Relaxed surfaces of AcOH (R-3m)

Miller indices refer to the conventional cell with roughly a = 4.2 Å, c = 20.9 Å. A slab's termination, or an adsorbate's site, needn't be the most stable one. Unless it was free, the lattice is the bulk crystal's, which may come from another functional.

A (0001) slab (4 Ac, 4 H and 4 O atoms), relaxed in r2SCAN:
12
Lattice="4.2012 0 0 -2.1006 3.6383 0 0 0 28.1477" pbc="T T F"
H 0 0 7.962
Ac 2.101 1.213 9.028
O 0 2.426 9.687
O 2.101 1.213 11.506
Ac 0 2.426 12.167
H 0 0 13.28
H 0 2.426 14.867
Ac 0 0 15.981
O 2.101 1.213 16.641
O 0 0 18.461
Ac 2.101 1.213 19.119
H 0 2.426 20.186
